Relaxed crystal structures

Ca2AuP (R-3m), relaxed in HSE06:
{"group": "R-3m", "cell": {"a": 4.28, "c": 20.63}, "sites": [["Ca", "6c", 0, 0, 0.2651], ["P", "3a", 0, 0, 0], ["Au", "3b", 0, 0, 0.5]]}

In2AsP (R3m), relaxed in HSE06:
{"group": "R3m", "cell": {"a": 4.244, "c": 20.812}, "sites": [["In", "3a", 0, 0, 0], ["In", "3a", 0, 0, 0.4954], ["P", "3a", 0, 0, 0.1229], ["As", "3a", 0, 0, 0.6223]]}

In2AsP (I-42d), relaxed in HSE06:
{"group": "I-42d", "cell": {"a": 6.006, "c": 12.003}, "sites": [["In", "8d", 0.2606, 0.25, 0.125], ["As", "4a", 0, 0, 0], ["P", "4b", 0, 0, 0.5]]}

Tl2AsP (I-42d), relaxed in HSE06:
{"group": "I-42d", "cell": {"a": 6.138, "c": 12.255}, "sites": [["Tl", "8d", 0.2612, 0.25, 0.125], ["As", "4a", 0, 0, 0], ["P", "4b", 0, 0, 0.5]]}

In2AsP (Pna21), relaxed in HSE06:
{"group": "Pna2_1", "cell": {"a": 7.337, "b": 8.476, "c": 6.952}, "sites": [["P", "4a", 0.0813, 0.1255, 0], ["As", "4a", 0.0848, 0.6244, 0.0002], ["In", "4a", 0.0783, 0.1201, 0.369], ["In", "4a", 0.0889, 0.63, 0.3806]]}

In2AsP (Pmn21), relaxed in HSE06:
{"group": "Pmn2_1", "cell": {"a": 4.246, "b": 8.498, "c": 5.995}, "sites": [["P", "2a", 0, 0.1212, 0], ["As", "2a", 0, 0.6282, 0.0008], ["In", "2a", 0, 0.3687, 0.2428], ["In", "2a", 0, 0.8809, 0.2582]]}
